Relaxed structures from a DFT study of Rh on Si's site at the Frank partial of interstitial type in Si (Fd-3m)

They can include metastable forms and reference structures, such as a clean host or a free molecule. Learned potentials proposed many of the starting structures, and made any amorphous part.

The defect in the dipole's cell (RhSi623, net moment 1 μB), relaxed in r2SCAN:
624
Lattice="20.0514 -20.3168 -0.0005 20.2121 20.3168 -0.0013 0 0 15.3992" pbc="T T T"
Si 25.357 -12.39 0.025
Si 18.647 -9.76 0.014
Si 14.132 -6.779 0.038
Si 25.555 6.786 0.039
Si 18.796 9.02 0.039
Si 25.572 9.178 -0.002
Si 21.043 9.771 0.017
Si 14.338 12.403 0.021
Si 25.372 -10.046 0.069
Si 27.658 -9.517 0.11
Si 20.896 -9.012 0.051
Si 27.655 -7.135 0.124
Si 20.921 -6.662 0.085
Si 29.919 -6.552 0.134
Si 23.2 -5.972 0.105
Si 16.367 -5.909 0.065
Si 23.243 -3.596 0.143
Si 16.383 -3.529 0.117
Si 11.8 -2.817 0.117
Si 18.66 -2.745 0.131
Si 21.032 2.746 0.129
Si 27.892 2.824 0.118
Si 23.31 3.529 0.117
Si 16.45 3.6 0.142
Si 23.322 5.91 0.065
Si 16.493 5.977 0.101
Si 9.778 6.562 0.136
Si 18.771 6.668 0.079
Si 12.042 7.144 0.122
Si 12.044 9.527 0.108
Si 14.326 10.059 0.061
Si 29.937 -4.154 0.177
Si 25.529 -2.886 0.17
Si 18.709 -0.372 0.194
Si 20.983 0.374 0.194
Si 14.165 2.887 0.169
Si 9.757 4.165 0.179
Si 25.518 -0.464 0.28
Si 14.177 0.461 0.28
Si 11.914 -0.299 0.424
Si 27.778 0.306 0.424
Si 8.3 -1.339 1.471
Si 31.39 1.351 1.47
Si 6.012 -1.134 1.596
Si 33.678 1.149 1.594
Si 35.848 -1.941 1.736
Si 33.738 -1.112 1.652
Si 5.954 1.127 1.655
Si 3.844 1.96 1.738
Si 37.813 1.984 1.729
Si 22.089 18.353 1.73
Si 19.944 19.167 1.749
Si 19.75 -19.137 1.751
Si 17.559 -15.991 1.833
Si 6.384 -4.767 1.838
Si 8.503 -3.636 1.836
Si 31.186 3.647 1.836
Si 33.304 4.781 1.836
Si 22.131 16.011 1.833
Si 24.116 -16.058 1.871
Si 19.753 -15.198 1.853
Si 13.074 -13.21 1.862
Si 26.442 -13.249 1.949
Si 19.75 -12.868 1.897
Si 15.258 -12.235 1.883
Si 21.986 -12.142 1.925
Si 15.265 -9.878 1.919
Si 10.791 -9.578 1.876
Si 10.851 -7.199 1.883
Si 33.332 -4.728 1.896
Si 35.627 -4.241 1.867
Si 6.361 4.742 1.9
Si 28.831 7.208 1.881
Si 22.191 9.03 1.944
Si 28.873 9.587 1.881
Si 24.418 9.888 1.921
Si 17.705 12.156 1.918
Si 24.428 12.246 1.884
Si 19.939 12.887 1.896
Si 26.611 13.223 1.863
Si 13.253 13.263 1.945
Si 19.936 15.219 1.851
Si 28.744 -10.438 2.035
Si 22.001 -9.808 1.981
Si 24.281 -9.182 1.997
Si 17.495 -9.023 1.956
Si 31.002 -7.488 2.043
Si 24.306 -6.819 2.028
Si 17.517 -6.665 1.991
Si 12.974 -6.036 1.965
Si 19.779 -5.889 2.014
Si 12.966 -3.6 2.033
Si 24.464 2.746 2.049
Si 26.723 3.606 2.033
Si 19.912 5.891 2.008
Si 26.711 6.044 1.967
Si 13.108 6.206 2.049
Si 22.173 6.668 1.987
Si 15.388 6.826 2.023
Si 8.695 7.499 2.045
Si 15.412 9.191 1.987
Si 17.685 9.82 1.961
Si 10.958 10.448 2.034
Si 26.587 -6.2 2.052
Si 26.623 -3.792 2.085
Si 19.811 -3.525 2.054
Si 28.901 -3.147 2.137
Si 15.229 -2.752 2.053
Si 22.099 -2.792 2.072
Si 22.122 -0.415 2.126
Si 17.57 0.414 2.127
Si 17.593 2.792 2.07
Si 10.792 3.155 2.137
Si 19.88 3.526 2.05
Si 13.071 3.797 2.084
Si 15.305 -0.353 2.18
Si 24.388 0.35 2.178
Si 28.814 -0.708 2.424
Si 10.878 0.716 2.425
Si 8.826 -0.069 3.334
Si 30.865 0.081 3.332
Si 5.034 -1.923 3.543
Si 34.653 1.94 3.541
Si 32.539 -1.583 3.573
Si 2.88 -1.152 3.646
Si 36.81 1.177 3.645
Si 7.155 1.597 3.574
Si 20.758 -18.326 3.682
Si 36.846 -1.137 3.661
Si 2.842 1.163 3.663
Si 18.931 18.36 3.677
Si 20.825 -15.979 3.782
Si 23.047 -15.257 3.799
Si 16.462 -15.226 3.763
Si 16.422 -12.906 3.806
Si 23.077 -12.944 3.847
Si 18.636 -12.099 3.825
Si 11.925 -10.24 3.802
Si 14.075 -9.169 3.825
Si 9.703 -6.543 3.799
Si 5.181 -4.213 3.753
Si 9.725 -4.152 3.785
Si 32.249 -3.869 3.818
Si 7.445 3.882 3.821
Si 29.961 4.162 3.784
Si 34.506 4.23 3.752
Si 29.977 6.552 3.797
Si 32.109 7.714 3.787
Si 25.573 9.178 3.849
Si 27.732 10.247 3.811
Si 21.049 12.113 3.824
Si 27.78 12.612 3.792
Si 23.261 12.921 3.805
Si 16.616 12.962 3.841
Si 23.225 15.243 3.764
Si 16.645 15.276 3.795
Si 18.861 16.017 3.772
Si 25.359 -12.389 3.875
Si 25.38 -10.047 3.913
Si 18.634 -9.765 3.904
Si 20.886 -9.015 3.916
Si 14.125 -6.78 3.889
Si 20.918 -6.666 3.938
Si 16.368 -5.927 3.926
Si 23.323 5.909 3.916
Si 18.771 6.668 3.929
Si 25.556 6.785 3.889
Si 18.797 9.02 3.889
Si 21.044 9.772 3.867
Si 14.324 10.058 3.909
Si 14.337 12.402 3.87
Si 27.664 -9.517 3.956
Si 27.656 -7.135 3.972
Si 29.92 -6.552 3.983
Si 23.198 -5.974 3.957
Si 29.937 -4.154 4.027
Si 23.242 -3.598 3.994
Si 16.384 -3.539 3.976
Si 25.528 -2.887 4.02
Si 11.798 -2.816 3.968
Si 18.659 -2.751 3.985
Si 18.708 -0.376 4.045
Si 20.982 0.372 4.044
Si 21.032 2.745 3.979
Si 27.891 2.823 3.967
Si 14.164 2.891 4.018
Si 23.309 3.528 3.967
Si 16.45 3.601 3.991
Si 9.758 4.165 4.028
Si 16.493 5.978 3.951
Si 9.778 6.562 3.984
Si 12.042 7.143 3.971
Si 12.04 9.526 3.955
Si 25.517 -0.465 4.13
Si 14.175 0.468 4.13
Si 11.914 -0.298 4.275
Si 27.777 0.305 4.274
Si 8.3 -1.339 5.321
Si 31.39 1.35 5.32
Si 6.013 -1.134 5.446
Si 33.678 1.151 5.445
Si 33.738 -1.111 5.503
Si 5.955 1.128 5.504
Si 19.749 -19.139 5.599
Si 35.848 -1.941 5.586
Si 3.846 1.961 5.588
Si 37.815 1.99 5.58
Si 22.089 18.354 5.58
Si 19.943 19.166 5.597
Si 24.119 -16.057 5.72
Si 17.56 -15.983 5.684
Si 19.746 -15.171 5.715
Si 13.063 -13.215 5.71
Si 15.24 -12.239 5.729
Si 15.201 -9.887 5.75
Si 10.795 -9.578 5.734
Si 10.849 -7.199 5.734
Si 6.384 -4.767 5.688
Si 33.332 -4.728 5.746
Si 35.627 -4.241 5.717
Si 8.503 -3.635 5.687
Si 31.183 3.645 5.686
Si 6.363 4.742 5.749
Si 33.299 4.778 5.685
Si 28.832 7.208 5.733
Si 28.876 9.588 5.736
Si 24.428 12.246 5.734
Si 19.939 12.887 5.745
Si 26.611 13.223 5.713
Si 19.937 15.219 5.702
Si 22.131 16.011 5.683
Si 26.445 -13.249 5.798
Si 19.74 -12.824 5.765
Si 21.989 -12.137 5.776
Si 22.021 -9.807 5.828
Si 24.3 -9.18 5.842
Si 17.416 -9.081 5.844
Si 12.971 -6.036 5.817
Si 26.712 6.044 5.818
Si 22.173 6.668 5.837
Si 22.191 9.031 5.795
Si 15.41 9.191 5.836
Si 17.684 9.82 5.811
Si 24.418 9.888 5.772
Si 17.705 12.156 5.768
Si 13.253 13.263 5.795
Si 28.746 -10.438 5.884
Si 31.002 -7.488 5.892
Si 24.31 -6.818 5.877
Si 17.518 -6.698 5.864
Si 26.591 -6.199 5.901
Si 19.777 -5.906 5.871
Si 26.625 -3.791 5.935
Si 12.964 -3.599 5.883
Si 19.809 -3.538 5.906
Si 22.097 -2.796 5.923
Si 15.226 -2.744 5.9
Si 24.463 2.745 5.899
Si 17.593 2.794 5.919
Si 19.88 3.527 5.9
Si 26.723 3.606 5.883
Si 13.07 3.799 5.934
Si 19.912 5.891 5.857
Si 13.108 6.207 5.899
Si 15.387 6.827 5.873
Si 8.697 7.499 5.894
Si 10.959 10.448 5.883
Si 28.903 -3.146 5.986
Si 22.121 -0.418 5.977
Si 15.303 -0.347 6.027
Si 24.387 0.348 6.028
Si 17.569 0.416 5.976
Si 10.792 3.156 5.987
Si 28.814 -0.707 6.274
Si 10.878 0.717 6.275
Si 8.826 -0.069 7.184
Si 30.865 0.081 7.182
Si 5.035 -1.923 7.393
Si 32.538 -1.583 7.422
Si 7.155 1.598 7.424
Si 34.656 1.948 7.39
Si 20.759 -18.329 7.527
Si 2.881 -1.152 7.495
Si 36.846 -1.136 7.51
Si 2.844 1.163 7.512
Si 36.81 1.179 7.493
Si 18.931 18.36 7.526
Si 20.83 -15.984 7.623
Si 23.05 -15.256 7.648
Si 16.467 -15.209 7.611
Si 16.429 -12.878 7.649
Rh 18.731 -9.668 7.648
Si 9.703 -6.543 7.65
Si 5.181 -4.213 7.603
Si 9.725 -4.152 7.635
Si 29.961 4.163 7.634
Si 34.511 4.239 7.6
Si 29.979 6.553 7.648
Si 32.112 7.716 7.641
Si 27.78 12.612 7.643
Si 23.225 15.244 7.613
Si 16.645 15.276 7.645
Si 18.861 16.017 7.622
Si 23.082 -12.943 7.695
Si 25.363 -12.389 7.724
Si 18.608 -11.955 7.673
Si 11.935 -10.237 7.663
Si 14.09 -9.169 7.696
Si 14.126 -6.778 7.739
Si 32.25 -3.869 7.668
Si 7.446 3.883 7.671
Si 25.556 6.785 7.74
Si 18.796 9.02 7.739
Si 25.574 9.178 7.7
Si 21.043 9.771 7.716
Si 27.733 10.247 7.663
Si 21.049 12.113 7.674
Si 14.337 12.403 7.72
Si 23.261 12.922 7.655
Si 16.616 12.962 7.69
Si 25.385 -10.047 7.766
Si 27.667 -9.517 7.807
Si 20.983 -9.025 7.805
Si 27.657 -7.134 7.823
Si 20.929 -6.672 7.791
Si 29.921 -6.551 7.833
Si 23.21 -5.973 7.806
Si 16.362 -5.904 7.766
Si 23.247 -3.595 7.844
Si 16.379 -3.525 7.818
Si 11.797 -2.816 7.818
Si 18.658 -2.747 7.831
Si 21.032 2.746 7.829
Si 27.891 2.824 7.818
Si 23.31 3.529 7.817
Si 16.45 3.601 7.841
Si 23.323 5.91 7.765
Si 16.493 5.978 7.801
Si 9.778 6.563 7.835
Si 18.771 6.668 7.779
Si 12.042 7.144 7.821
Si 12.04 9.527 7.805
Si 14.324 10.058 7.759
Si 29.938 -4.154 7.877
Si 25.532 -2.885 7.87
Si 18.708 -0.373 7.893
Si 20.983 0.373 7.893
Si 14.164 2.891 7.869
Si 9.758 4.165 7.878
Si 25.519 -0.463 7.98
Si 14.174 0.468 7.98
Si 11.914 -0.298 8.125
Si 27.778 0.307 8.124
Si 8.3 -1.339 9.171
Si 31.391 1.352 9.168
Si 6.013 -1.134 9.296
Si 33.679 1.153 9.292
Si 19.748 -19.137 9.446
Si 35.848 -1.94 9.435
Si 33.739 -1.109 9.351
Si 5.955 1.128 9.354
Si 3.846 1.961 9.437
Si 37.815 1.994 9.426
Si 22.088 18.354 9.429
Si 19.943 19.167 9.446
Si 17.561 -15.978 9.528
Si 19.747 -15.163 9.536
Si 17.527 -9.075 9.532
Si 6.384 -4.767 9.538
Si 8.502 -3.635 9.537
Si 31.186 3.647 9.535
Si 33.303 4.781 9.535
Si 22.13 16.012 9.532
Si 24.119 -16.057 9.57
Si 13.071 -13.211 9.562
Si 26.446 -13.249 9.649
Si 19.743 -12.814 9.572
Si 15.252 -12.234 9.579
Si 21.995 -12.136 9.623
Si 15.275 -9.882 9.598
Si 10.797 -9.578 9.588
Si 10.85 -7.198 9.585
Si 33.332 -4.728 9.596
Si 35.627 -4.241 9.566
Si 6.364 4.742 9.6
Si 28.832 7.209 9.584
Si 22.19 9.031 9.645
Si 28.877 9.588 9.588
Si 24.418 9.888 9.622
Si 17.705 12.156 9.618
Si 24.428 12.246 9.584
Si 19.938 12.887 9.595
Si 26.61 13.224 9.563
Si 13.254 13.263 9.645
Si 19.936 15.219 9.551
Si 28.747 -10.438 9.737
Si 22.078 -9.807 9.704
Si 24.339 -9.178 9.713
Si 31.003 -7.488 9.743
Si 24.317 -6.816 9.729
Si 17.533 -6.693 9.657
Si 12.972 -6.036 9.667
Si 19.784 -5.89 9.708
Si 12.965 -3.599 9.733
Si 15.226 -2.743 9.749
Si 24.464 2.746 9.749
Si 19.88 3.527 9.749
Si 26.724 3.607 9.733
Si 19.912 5.891 9.707
Si 26.712 6.044 9.668
Si 13.108 6.207 9.749
Si 22.173 6.668 9.687
Si 15.387 6.827 9.723
Si 8.698 7.499 9.745
Si 15.409 9.191 9.686
Si 17.684 9.82 9.66
Si 10.96 10.448 9.734
Si 26.595 -6.196 9.752
Si 26.628 -3.789 9.785
Si 19.813 -3.526 9.751
Si 28.905 -3.144 9.837
Si 22.1 -2.791 9.77
Si 22.123 -0.414 9.825
Si 17.569 0.417 9.825
Si 17.593 2.794 9.768
Si 10.792 3.156 9.838
Si 13.07 3.799 9.784
Si 15.303 -0.347 9.878
Si 24.389 0.35 9.877
Si 28.816 -0.706 10.124
Si 10.878 0.717 10.125
Si 8.826 -0.069 11.033
Si 30.866 0.083 11.032
Si 5.034 -1.922 11.243
Si 34.654 1.943 11.24
Si 32.539 -1.582 11.271
Si 2.879 -1.15 11.345
Si 36.811 1.179 11.34
Si 7.155 1.597 11.274
Si 20.757 -18.322 11.371
Si 36.846 -1.135 11.358
Si 2.842 1.165 11.361
Si 34.509 4.232 11.45
Si 18.932 18.361 11.375
Si 20.825 -15.974 11.461
Si 23.049 -15.257 11.498
Si 16.464 -15.222 11.462
Si 16.428 -12.901 11.499
Si 23.081 -12.946 11.544
Si 18.643 -12.094 11.522
Si 11.954 -10.237 11.506
Si 18.655 -9.758 11.518
Si 14.12 -9.17 11.538
Si 9.703 -6.543 11.5
Si 5.18 -4.212 11.453
Si 9.725 -4.152 11.485
Si 32.25 -3.868 11.517
Si 7.446 3.883 11.521
Si 29.963 4.163 11.484
Si 29.982 6.554 11.498
Si 32.116 7.716 11.491
Si 27.733 10.247 11.513
Si 21.048 12.113 11.524
Si 27.78 12.612 11.492
Si 23.261 12.922 11.505
Si 16.616 12.962 11.54
Si 23.225 15.244 11.463
Si 16.645 15.277 11.495
Si 18.861 16.017 11.472
Si 25.363 -12.389 11.575
Si 25.403 -10.048 11.632
Si 20.905 -9.011 11.593
Si 14.135 -6.781 11.583
Si 20.925 -6.661 11.632
Si 16.375 -5.927 11.6
Si 23.323 5.91 11.615
Si 18.771 6.668 11.629
Si 25.556 6.785 11.59
Si 18.795 9.02 11.588
Si 25.573 9.178 11.551
Si 21.042 9.772 11.566
Si 14.324 10.058 11.61
Si 14.337 12.402 11.57
Si 27.68 -9.517 11.667
Si 27.66 -7.134 11.674
Si 29.922 -6.55 11.684
Si 23.204 -5.971 11.655
Si 29.939 -4.153 11.727
Si 23.245 -3.595 11.692
Si 16.387 -3.538 11.657
Si 25.531 -2.885 11.719
Si 11.798 -2.816 11.668
Si 18.66 -2.746 11.678
Si 18.708 -0.373 11.742
Si 20.983 0.373 11.743
Si 21.032 2.746 11.678
Si 27.892 2.824 11.668
Si 14.164 2.891 11.719
Si 23.31 3.529 11.667
Si 16.45 3.601 11.691
Si 9.758 4.165 11.728
Si 16.493 5.978 11.651
Si 9.778 6.562 11.685
Si 12.042 7.144 11.672
Si 12.04 9.527 11.656
Si 25.519 -0.463 11.83
Si 14.174 0.468 11.83
Si 11.914 -0.298 11.975
Si 27.778 0.307 11.974
Si 8.3 -1.339 13.02
Si 31.391 1.353 13.019
Si 6.013 -1.134 13.146
Si 33.679 1.15 13.143
Si 33.738 -1.111 13.201
Si 5.954 1.127 13.203
Si 19.75 -19.135 13.293
Si 35.849 -1.94 13.284
Si 3.844 1.959 13.288
Si 37.813 1.986 13.278
Si 22.089 18.354 13.279
Si 19.944 19.168 13.294
Si 24.117 -16.058 13.42
Si 17.56 -15.99 13.381
Si 19.754 -15.196 13.401
Si 13.077 -13.209 13.411
Si 19.753 -12.866 13.444
Si 15.261 -12.233 13.43
Si 10.808 -9.578 13.433
Si 10.855 -7.199 13.432
Si 6.384 -4.766 13.387
Si 33.333 -4.727 13.446
Si 35.628 -4.24 13.416
Si 8.502 -3.635 13.386
Si 31.187 3.649 13.385
Si 6.362 4.741 13.45
Si 33.305 4.782 13.385
Si 28.834 7.209 13.433
Si 28.883 9.588 13.434
Si 24.427 12.246 13.434
Si 19.938 12.887 13.445
Si 26.61 13.224 13.412
Si 19.936 15.219 13.401
Si 22.13 16.012 13.382
Si 26.444 -13.25 13.499
Si 21.988 -12.141 13.471
Si 15.274 -9.877 13.461
Si 22.01 -9.807 13.52
Si 24.289 -9.181 13.544
Si 17.504 -9.022 13.472
Si 17.52 -6.664 13.531
Si 12.978 -6.039 13.514
Si 26.713 6.044 13.517
Si 22.173 6.668 13.536
Si 22.189 9.03 13.494
Si 15.41 9.191 13.536
Si 17.684 9.82 13.511
Si 24.415 9.888 13.471
Si 17.705 12.156 13.468
Si 13.254 13.263 13.495
Si 28.752 -10.438 13.593
Si 31.003 -7.488 13.594
Si 24.309 -6.818 13.577
Si 26.589 -6.199 13.601
Si 19.782 -5.887 13.559
Si 26.625 -3.791 13.635
Si 12.967 -3.602 13.581
Si 19.812 -3.523 13.601
Si 15.231 -2.752 13.594
Si 22.1 -2.79 13.62
Si 24.464 2.747 13.599
Si 17.593 2.793 13.618
Si 19.88 3.526 13.599
Si 26.724 3.607 13.583
Si 13.071 3.797 13.635
Si 19.912 5.891 13.557
Si 13.108 6.206 13.6
Si 15.387 6.826 13.573
Si 8.697 7.499 13.596
Si 10.964 10.448 13.588
Si 28.903 -3.146 13.686
Si 15.305 -0.352 13.724
Si 22.123 -0.413 13.675
Si 17.569 0.416 13.675
Si 24.389 0.351 13.727
Si 10.792 3.156 13.688
Si 28.815 -0.707 13.974
Si 10.878 0.717 13.975
Si 8.826 -0.069 14.883
Si 30.865 0.082 14.881
Si 5.036 -1.925 15.093
Si 32.538 -1.584 15.121
Si 7.154 1.597 15.123
Si 34.654 1.941 15.09
Si 20.76 -18.337 15.226
Si 2.881 -1.155 15.195
Si 36.846 -1.139 15.209
Si 2.845 1.158 15.212
Si 36.809 1.174 15.192
Si 18.933 18.363 15.225
Si 20.831 -15.995 15.322
Si 23.047 -15.258 15.348
Si 16.464 -15.226 15.312
Si 9.705 -6.543 15.347
Si 5.181 -4.214 15.303
Si 9.726 -4.152 15.334
Si 29.963 4.163 15.333
Si 34.508 4.231 15.301
Si 29.982 6.554 15.347
Si 32.117 7.716 15.339
Si 27.781 12.613 15.341
Si 23.225 15.244 15.313
Si 16.646 15.278 15.345
Si 18.862 16.019 15.321
Si 16.427 -12.905 15.353
Si 23.077 -12.944 15.395
Si 18.64 -12.098 15.373
Si 11.952 -10.237 15.359
Si 14.116 -9.17 15.391
Si 32.249 -3.869 15.367
Si 7.444 3.882 15.371
Si 27.731 10.248 15.357
Si 21.049 12.113 15.374
Si 23.261 12.922 15.355
Si 16.616 12.963 15.39
